Relaxed structures from a DFT study of these cases:
- PCl3 adsorbed on Si0.5Ge0.5(100)-(2×1), with one H on each dimer atom
- the reaction Ge-H* + PCl3 → Ge-Cl* + PHCl2 on Si0.5Ge0.5(100)-(2×1), with one H on each dimer atom
- the reaction Si-H* + PCl3 → Si-Cl* + PHCl2 on Si0.5Ge0.5(100)-(2×1), with one H on each dimer atom
- the reaction PCl3 → PCl2* + Cl* (opening one of the surface's Si-Ge bonds) on Si0.5Ge0.5(100)-(2×1), with one H on each dimer atom

They can include metastable forms and reference structures, such as a clean host or a free molecule. Learned potentials proposed many of the starting structures, and made any amorphous part.

A slab (Cl3Ge28H24PSi28), relaxed in r2SCAN+rVV10 with the first 32 atoms held:
84
Lattice="11.0667 0 0 0 11.0667 0 0 0 27.5" pbc="T T F"
H 3.598 0.842 6.015
H 9.121 0.841 6.006
H 4.704 1.916 6.021
H 10.257 1.954 6.036
H 0.807 3.582 6.037
H 6.372 3.599 6.017
H 1.93 4.685 6.029
H 7.483 4.721 6.046
H 9.133 6.326 6.044
H 3.584 6.371 6
H 4.724 7.488 6.036
H 10.237 7.505 6.044
H 0.831 9.102 6.049
H 6.342 9.119 6.042
H 1.928 10.234 6.017
H 7.467 10.225 6.018
Ge 2.767 0 6.959
Ge 8.3 0 6.959
Si 0 2.767 6.959
Ge 5.533 2.767 6.959
Ge 2.767 5.533 6.959
Si 8.3 5.533 6.959
Si 0 8.3 6.959
Si 5.533 8.3 6.959
Si 1.383 1.383 8.343
Ge 6.917 1.383 8.343
Si 4.15 4.15 8.343
Ge 9.683 4.15 8.343
Si 1.383 6.917 8.343
Si 6.917 6.917 8.343
Ge 4.15 9.683 8.343
Ge 9.683 9.683 8.343
Si 2.725 2.806 9.674
Si 0.05 5.513 9.702
Ge 5.534 5.533 9.721
Ge 2.752 8.278 9.742
Si 8.258 8.304 9.688
Si 5.551 11.047 9.713
Ge 11.063 0.045 9.761
Ge 8.333 2.739 9.787
Ge 4.12 1.384 10.983
Ge 9.665 6.901 10.986
Si 1.366 4.126 11.133
Si 6.933 4.161 11.061
Si 1.393 9.701 11.057
Si 9.715 1.398 11.232
Ge 4.162 6.919 11.221
Ge 6.91 9.67 11.169
Ge 5.536 2.771 12.367
Si 8.281 5.543 12.354
Ge 11.049 8.326 12.366
Si 2.771 11.057 12.351
Si 0.036 2.764 12.582
Ge 2.726 5.489 12.611
Si 5.54 8.308 12.634
Ge 8.342 11.06 12.643
Si 1.464 1.288 13.818
Si 6.99 6.842 13.835
Si 4.086 9.776 13.83
Ge 6.827 1.436 13.942
Ge 4.221 4.074 13.943
Ge 9.633 4.241 13.852
Ge 1.283 6.981 13.924
Si 9.779 9.608 13.924
Si 4.992 0.452 15.114
Ge 3.258 2.176 15.15
Ge 7.764 3.341 15.147
Si 6.053 5.088 15.103
Si 10.522 6.052 15.14
Ge 8.792 7.78 15.124
Ge 2.278 8.864 15.114
Si 0.531 10.58 15.057
H 5.336 0.023 16.501
H 5.715 5.497 16.498
H 10.863 5.652 16.537
H 8.348 8.141 16.548
H 0.234 10.988 16.46
H 2.827 2.519 16.584
H 8.161 3.039 16.6
H 2.672 8.532 16.561
P 8.921 0.557 17.725
Cl 10.268 1.967 18.389
Cl 7.263 1.07 18.833
Cl 9.562 9.975 18.78

A slab (Cl3Ge28H24PSi28), relaxed in r2SCAN+rVV10 with the first 32 atoms held:
84
Lattice="11.0667 0 0 0 11.0667 0 0 0 27.5" pbc="T T F"
H 3.598 0.842 6.015
H 9.121 0.841 6.006
H 4.704 1.916 6.021
H 10.257 1.954 6.036
H 0.807 3.582 6.037
H 6.372 3.599 6.017
H 1.93 4.685 6.029
H 7.483 4.721 6.046
H 9.133 6.326 6.044
H 3.584 6.371 6
H 4.724 7.488 6.036
H 10.237 7.505 6.044
H 0.831 9.102 6.049
H 6.342 9.119 6.042
H 1.928 10.234 6.017
H 7.467 10.225 6.018
Ge 2.767 0 6.959
Ge 8.3 0 6.959
Si 0 2.767 6.959
Ge 5.533 2.767 6.959
Ge 2.767 5.533 6.959
Si 8.3 5.533 6.959
Si 0 8.3 6.959
Si 5.533 8.3 6.959
Si 1.383 1.383 8.343
Ge 6.917 1.383 8.343
Si 4.15 4.15 8.343
Ge 9.683 4.15 8.343
Si 1.383 6.917 8.343
Si 6.917 6.917 8.343
Ge 4.15 9.683 8.343
Ge 9.683 9.683 8.343
Si 2.725 2.806 9.674
Si 0.05 5.513 9.702
Ge 5.533 5.533 9.721
Ge 2.752 8.278 9.742
Si 8.258 8.304 9.688
Si 5.551 11.047 9.713
Ge 11.063 0.045 9.761
Ge 8.332 2.739 9.787
Ge 4.12 1.384 10.983
Ge 9.665 6.902 10.985
Si 1.366 4.126 11.133
Si 6.933 4.161 11.061
Si 1.393 9.701 11.057
Si 9.715 1.398 11.232
Ge 4.162 6.919 11.221
Ge 6.909 9.67 11.169
Ge 5.536 2.771 12.367
Si 8.281 5.544 12.353
Ge 11.049 8.325 12.366
Si 2.77 11.057 12.352
Si 0.036 2.764 12.581
Ge 2.726 5.489 12.611
Si 5.54 8.308 12.634
Ge 8.342 11.06 12.643
Si 1.463 1.288 13.819
Si 6.99 6.842 13.835
Si 4.086 9.776 13.83
Ge 6.828 1.436 13.943
Ge 4.22 4.074 13.944
Ge 9.633 4.242 13.85
Ge 1.284 6.981 13.924
Si 9.779 9.607 13.923
Si 4.991 0.452 15.115
Ge 7.765 3.342 15.146
Si 6.054 5.088 15.102
Si 10.522 6.051 15.139
Ge 8.793 7.779 15.124
Ge 2.277 8.865 15.114
Si 0.529 10.579 15.058
Ge 3.258 2.176 15.15
H 5.336 0.023 16.502
H 5.717 5.497 16.497
H 10.862 5.651 16.536
H 8.348 8.14 16.548
H 0.23 10.985 16.461
H 2.827 2.519 16.584
H 8.164 3.043 16.599
H 2.672 8.532 16.562
P 8.908 0.577 17.734
Cl 10.276 1.967 18.399
Cl 7.257 1.116 18.838
Cl 9.524 9.988 18.792

A slab (Cl3Ge28H24PSi28), relaxed in r2SCAN+rVV10 with the first 32 atoms held:
84
Lattice="11.0667 0 0 0 11.0667 0 0 0 27.5" pbc="T T F"
H 3.598 0.842 6.015
H 9.121 0.841 6.006
H 4.704 1.916 6.021
H 10.257 1.954 6.036
H 0.807 3.582 6.037
H 6.372 3.599 6.017
H 1.93 4.685 6.029
H 7.483 4.721 6.046
H 9.133 6.326 6.044
H 3.584 6.371 6
H 4.724 7.488 6.036
H 10.237 7.505 6.044
H 0.831 9.102 6.049
H 6.342 9.119 6.042
H 1.928 10.234 6.017
H 7.467 10.225 6.018
Ge 2.767 0 6.959
Ge 8.3 0 6.959
Si 0 2.767 6.959
Ge 5.533 2.767 6.959
Ge 2.767 5.533 6.959
Si 8.3 5.533 6.959
Si 0 8.3 6.959
Si 5.533 8.3 6.959
Si 1.383 1.383 8.343
Ge 6.917 1.383 8.343
Si 4.15 4.15 8.343
Ge 9.683 4.15 8.343
Si 1.383 6.917 8.343
Si 6.917 6.917 8.343
Ge 4.15 9.683 8.343
Ge 9.683 9.683 8.343
Si 2.725 2.807 9.674
Si 0.052 5.513 9.702
Ge 5.533 5.534 9.722
Ge 2.754 8.277 9.742
Si 8.258 8.303 9.688
Si 5.549 11.047 9.714
Ge 11.064 0.044 9.761
Ge 8.331 2.74 9.787
Ge 4.118 1.385 10.984
Ge 9.667 6.9 10.984
Si 1.371 4.13 11.135
Si 6.931 4.163 11.061
Si 1.395 9.7 11.057
Si 9.714 1.397 11.229
Ge 4.163 6.919 11.224
Ge 6.904 9.665 11.168
Ge 5.532 2.775 12.368
Si 8.281 5.544 12.352
Ge 11.053 8.322 12.365
Si 2.77 11.057 12.353
Si 0.039 2.766 12.573
Ge 2.731 5.493 12.621
Si 5.538 8.306 12.643
Ge 8.337 11.056 12.633
Si 1.459 1.291 13.813
Ge 9.636 4.238 13.842
Si 6.995 6.84 13.841
Si 4.082 9.779 13.837
Ge 6.826 1.432 13.931
Ge 1.286 6.985 13.936
Si 9.776 9.606 13.91
Ge 4.224 4.076 13.957
Si 4.992 0.457 15.117
Ge 3.252 2.175 15.149
Ge 7.789 3.313 15.149
Si 6.085 5.065 15.098
Si 10.522 6.045 15.136
Ge 8.8 7.78 15.126
Ge 2.253 8.893 15.111
Si 0.499 10.603 15.062
H 5.343 0.041 16.506
H 5.787 5.473 16.5
H 10.853 5.63 16.53
H 0.162 11.012 16.458
H 2.807 2.509 16.58
H 8.195 2.98 16.594
H 8.37 8.15 16.554
H 2.642 8.594 16.566
P 3.375 6.142 17.721
Cl 4.738 7.531 18.398
Cl 3.984 4.48 18.773
Cl 1.72 6.678 18.822

A slab (Cl3Ge28H24PSi28), relaxed in r2SCAN+rVV10 with the first 32 atoms held:
84
Lattice="11.0667 0 0 0 11.0667 0 0 0 27.5" pbc="T T F"
H 3.598 0.842 6.015
H 9.121 0.841 6.005
H 4.704 1.916 6.021
H 10.257 1.954 6.036
H 0.807 3.582 6.037
H 6.372 3.599 6.016
H 1.93 4.685 6.029
H 7.483 4.721 6.046
H 9.133 6.326 6.044
H 3.584 6.371 6
H 4.724 7.488 6.036
H 10.237 7.505 6.044
H 0.831 9.102 6.049
H 6.342 9.119 6.042
H 1.928 10.234 6.016
H 7.467 10.225 6.018
Ge 2.767 0 6.959
Ge 8.3 0 6.959
Si 0 2.767 6.959
Ge 5.533 2.767 6.959
Ge 2.767 5.533 6.959
Si 8.3 5.533 6.959
Si 0 8.3 6.959
Si 5.533 8.3 6.959
Si 1.383 1.383 8.343
Ge 6.917 1.383 8.343
Si 4.15 4.15 8.343
Ge 9.683 4.15 8.343
Si 1.383 6.917 8.343
Si 6.917 6.917 8.343
Ge 4.15 9.683 8.343
Ge 9.683 9.683 8.343
Si 2.728 2.803 9.673
Si 0.053 5.51 9.707
Ge 5.551 5.528 9.719
Ge 2.728 8.289 9.74
Si 8.254 8.306 9.693
Si 5.554 11.041 9.719
Ge 0.004 0.026 9.756
Ge 8.322 2.767 9.784
Ge 4.12 1.378 10.985
Ge 9.662 6.899 10.989
Si 1.375 4.123 11.133
Si 6.956 4.195 11.105
Si 1.362 9.676 11.102
Si 9.715 1.405 11.169
Ge 4.16 6.925 11.165
Ge 6.908 9.664 11.186
Ge 5.543 2.777 12.359
Si 8.321 5.586 12.432
Ge 11 8.285 12.438
Si 2.765 11.044 12.356
Si 0.034 2.726 12.536
Ge 8.365 0.038 12.597
Ge 2.767 5.501 12.573
Si 5.499 8.28 12.614
Si 1.459 1.281 13.81
Ge 9.655 4.173 13.842
Si 4.079 9.768 13.836
Ge 6.834 1.439 13.921
Ge 4.232 4.077 13.933
Si 6.93 6.844 13.873
Ge 1.341 6.971 13.922
Si 9.771 9.68 13.931
H 6.908 9.687 14.99
Si 4.993 0.462 15.096
Ge 3.259 2.181 15.122
Si 6.063 5.049 15.139
Ge 8.001 8.594 15.121
Ge 2.275 8.875 15.142
Si 0.529 10.602 15.097
Ge 7.785 3.305 15.172
Si 0.115 5.393 15.198
H 1.08 4.425 15.791
H 5.318 0.086 16.497
H 5.707 5.426 16.535
H 0.207 11.026 16.489
H 2.83 2.526 16.556
H 8.197 2.955 16.609
H 2.674 8.529 16.584
Cl 10.212 6.253 16.825
P 8.016 8.581 17.497
Cl 5.958 8.362 17.687
Cl 8.244 10.643 17.654

A slab (ClGe28H23Si28), relaxed in r2SCAN+rVV10 with the first 32 atoms held:
80
Lattice="11.0667 0 0 0 11.0667 0 0 0 27.5" pbc="T T F"
H 3.598 0.842 6.015
H 9.121 0.841 6.006
H 4.704 1.916 6.021
H 10.257 1.954 6.036
H 0.807 3.582 6.037
H 6.372 3.599 6.017
H 1.93 4.685 6.029
H 7.483 4.721 6.046
H 9.133 6.326 6.044
H 3.584 6.371 6
H 4.724 7.488 6.036
H 10.237 7.505 6.044
H 0.831 9.102 6.049
H 6.342 9.119 6.042
H 1.928 10.234 6.017
H 7.467 10.225 6.018
Ge 2.767 0 6.959
Ge 8.3 0 6.959
Si 0 2.767 6.959
Ge 5.533 2.767 6.959
Ge 2.767 5.533 6.959
Si 8.3 5.533 6.959
Si 0 8.3 6.959
Si 5.533 8.3 6.959
Si 1.383 1.383 8.343
Ge 6.917 1.383 8.343
Si 4.15 4.15 8.343
Ge 9.683 4.15 8.343
Si 1.383 6.917 8.343
Si 6.917 6.917 8.343
Ge 4.15 9.683 8.343
Ge 9.683 9.683 8.343
Si 2.724 2.807 9.675
Si 0.05 5.513 9.703
Ge 5.533 5.533 9.721
Ge 2.753 8.279 9.74
Si 8.258 8.303 9.69
Si 5.551 11.045 9.715
Ge 11.065 0.046 9.76
Ge 8.33 2.741 9.786
Ge 4.118 1.383 10.984
Ge 9.665 6.899 10.988
Si 1.367 4.128 11.135
Si 6.933 4.163 11.062
Si 1.395 9.7 11.056
Si 9.712 1.398 11.226
Ge 4.164 6.923 11.218
Ge 6.907 9.666 11.173
Ge 5.536 2.77 12.367
Si 8.28 5.542 12.36
Ge 11.053 8.324 12.364
Si 2.772 11.053 12.356
Si 0.028 2.769 12.575
Ge 2.724 5.502 12.61
Si 5.539 8.301 12.643
Ge 8.345 11.057 12.638
Si 1.435 1.276 13.807
Si 6.994 6.837 13.848
Si 4.083 9.768 13.841
Ge 6.837 1.437 13.937
Ge 4.236 4.104 13.938
Ge 9.631 4.24 13.857
Ge 1.285 6.989 13.93
Si 9.785 9.607 13.915
Si 5.013 0.439 15.113
Ge 3.273 2.169 15.078
Si 6.073 5.08 15.124
Si 10.528 6.049 15.141
Ge 8.803 7.782 15.123
Ge 2.266 8.876 15.131
Si 0.51 10.589 15.082
Ge 7.779 3.324 15.168
H 5.323 0.062 16.522
H 5.717 5.492 16.512
H 10.867 5.651 16.537
H 0.163 11.012 16.469
H 8.187 2.979 16.608
H 8.374 8.154 16.55
H 2.666 8.533 16.573
Cl 2.644 2.65 17.122

A slab (ClGe28H23Si28), relaxed in r2SCAN+rVV10 with the first 32 atoms held:
80
Lattice="11.0667 0 0 0 11.0667 0 0 0 27.5" pbc="T T F"
H 3.598 0.842 6.015
H 9.121 0.841 6.005
H 4.704 1.916 6.021
H 10.257 1.954 6.036
H 0.807 3.582 6.037
H 6.372 3.599 6.017
H 1.93 4.685 6.029
H 7.483 4.721 6.046
H 9.133 6.326 6.044
H 3.584 6.371 6
H 4.724 7.489 6.036
H 10.237 7.505 6.044
H 0.831 9.102 6.049
H 6.342 9.119 6.042
H 1.928 10.234 6.017
H 7.467 10.225 6.018
Ge 2.767 0 6.959
Ge 8.3 0 6.959
Si 0 2.767 6.959
Ge 5.533 2.767 6.959
Ge 2.767 5.533 6.959
Si 8.3 5.533 6.959
Si 0 8.3 6.959
Si 5.533 8.3 6.959
Si 1.383 1.383 8.343
Ge 6.917 1.383 8.343
Si 4.15 4.15 8.343
Ge 9.683 4.15 8.343
Si 1.383 6.917 8.343
Si 6.917 6.917 8.343
Ge 4.15 9.683 8.343
Ge 9.683 9.683 8.343
Si 2.725 2.807 9.675
Si 0.049 5.512 9.702
Ge 5.533 5.534 9.721
Ge 2.753 8.279 9.742
Si 8.257 8.303 9.688
Si 5.549 11.048 9.714
Ge 11.065 0.045 9.761
Ge 8.334 2.739 9.786
Ge 4.118 1.385 10.986
Ge 9.665 6.9 10.985
Si 1.365 4.127 11.133
Si 6.935 4.163 11.057
Si 1.396 9.702 11.057
Si 9.716 1.397 11.232
Ge 4.162 6.92 11.221
Ge 6.906 9.668 11.168
Ge 5.542 2.774 12.364
Si 8.282 5.539 12.355
Ge 11.053 8.323 12.363
Si 2.77 11.056 12.358
Si 0.038 2.763 12.582
Ge 2.724 5.494 12.611
Si 5.535 8.31 12.639
Ge 8.341 11.056 12.638
Si 1.46 1.285 13.825
Si 6.995 6.849 13.834
Si 4.08 9.776 13.842
Ge 6.829 1.434 13.935
Ge 4.214 4.072 13.938
Ge 9.635 4.237 13.854
Ge 1.285 6.987 13.929
Si 9.781 9.604 13.913
Si 4.995 0.456 15.116
Si 6.065 5.073 15.08
Si 10.524 6.05 15.138
Ge 8.799 7.78 15.127
Ge 2.267 8.873 15.128
Si 0.511 10.588 15.073
Ge 3.259 2.177 15.15
Ge 7.779 3.32 15.158
H 5.348 0.043 16.505
H 10.864 5.651 16.534
H 0.164 11.001 16.465
H 2.833 2.529 16.583
H 8.161 3.008 16.613
H 8.366 8.153 16.551
H 2.665 8.531 16.571
Cl 5.569 5.675 17.011

A slab (Cl3Ge28H24PSi28), relaxed in r2SCAN+rVV10 with the first 32 atoms held:
84
Lattice="11.0667 0 0 0 11.0667 0 0 0 27.5" pbc="T T F"
H 3.598 0.842 6.015
H 9.121 0.841 6.006
H 4.704 1.916 6.021
H 10.257 1.954 6.036
H 0.807 3.582 6.037
H 6.372 3.599 6.017
H 1.93 4.685 6.029
H 7.483 4.721 6.046
H 9.133 6.326 6.044
H 3.584 6.371 6
H 4.724 7.488 6.036
H 10.237 7.505 6.044
H 0.831 9.102 6.049
H 6.342 9.119 6.042
H 1.928 10.234 6.017
H 7.467 10.225 6.018
Ge 2.767 0 6.959
Ge 8.3 0 6.959
Si 0 2.767 6.959
Ge 5.533 2.767 6.959
Ge 2.767 5.533 6.959
Si 8.3 5.533 6.959
Si 0 8.3 6.959
Si 5.533 8.3 6.959
Si 1.383 1.383 8.343
Ge 6.917 1.383 8.343
Si 4.15 4.15 8.343
Ge 9.683 4.15 8.343
Si 1.383 6.917 8.343
Si 6.917 6.917 8.343
Ge 4.15 9.683 8.343
Ge 9.683 9.683 8.343
Si 2.729 2.789 9.672
Si 0.041 5.535 9.702
Ge 5.538 5.529 9.719
Ge 2.755 8.275 9.746
Si 8.28 8.296 9.682
Si 5.524 11.058 9.711
Ge 11.06 0.049 9.766
Ge 8.337 2.735 9.791
Ge 4.087 1.361 11.033
Ge 9.692 6.936 11.032
Si 1.359 4.124 11.081
Si 6.939 4.163 11.059
Si 1.394 9.703 11.059
Ge 6.908 9.67 11.103
Si 9.717 1.397 11.248
Ge 4.166 6.911 11.219
Ge 5.535 2.77 12.361
Si 8.293 5.548 12.356
Ge 0.024 8.378 12.443
Si 2.72 11.018 12.432
Si 0.058 2.798 12.56
Ge 2.721 5.443 12.566
Si 5.587 8.31 12.584
Ge 8.299 11.031 12.602
Si 6.999 6.843 13.832
Si 4.164 9.758 13.814
Si 1.448 1.343 13.862
Ge 6.828 1.434 13.924
Ge 4.221 4.068 13.935
Ge 9.634 4.242 13.853
Ge 1.293 6.907 13.908
Si 9.719 9.623 13.946
H 9.701 1.394 14.896
Si 10.752 0.344 15.068
Si 5.011 0.452 15.128
Ge 7.758 3.338 15.146
Si 6.052 5.087 15.088
Ge 2.94 8.194 15.133
Ge 3.282 2.179 15.176
Si 10.521 6.041 15.159
Ge 8.79 7.768 15.15
H 3.9 7.261 15.893
H 5.37 0.028 16.511
H 5.711 5.497 16.481
H 2.898 2.533 16.616
H 8.13 3.021 16.598
H 10.87 5.647 16.553
H 8.347 8.107 16.576
Cl 1.926 9.28 16.757
P 10.776 0.374 17.382
Cl 8.71 0.114 17.53
Cl 10.963 2.446 17.506
